Relaxed structures: AuZn3 with Ag on 2 of 8 Au sites and In on 7 of 24 Zn sites

The cell and atoms relaxed within their starting symmetry. The learned potential PET-MAD chose the sites of any additives.

The crystal (Ag2Au6In7Zn17), relaxed in r2SCAN:
32
Lattice="7.8175 0.0908 -0.5972 0.0852 8.2631 -0.0615 -0.6051 -0.0799 8.8145" pbc="T T T"
Au 3.686 6.26 -0.055
Au 3.696 2.073 -0.003
Zn 1.021 5.649 0.102
Zn 0.98 2.644 0.159
Zn 5.372 0.057 0.522
In 5.572 4.147 0.633
Zn 2.382 8.24 1.222
Zn 7.559 6.901 1.444
Zn 2.81 4.18 1.533
Au 0.303 4.191 2.288
In 0.181 1.417 2.559
In 3.912 1.76 2.775
In 4.026 6.614 2.793
Au 6.135 0.044 3.29
In 6.283 4.921 3.701
Zn 1.513 5.846 3.842
Au 3.51 4.116 4.236
Ag 1.969 0.171 4.464
Zn 1.046 3.203 4.712
Zn 5.632 2.333 4.874
In 4.915 8.097 5.73
Zn 2.985 6.151 6.018
In -0.003 6.796 6.044
Zn 3.068 2.069 6.087
Au 7.185 4.1 6.308
Zn 0.181 1.483 6.417
Zn 4.541 4.207 6.651
Zn 2.068 -0.018 7.414
Zn 1.985 4.065 7.443
Zn 5.538 1.965 7.562
Zn 5.677 6.248 7.677
Ag -0.516 -0.035 8.631
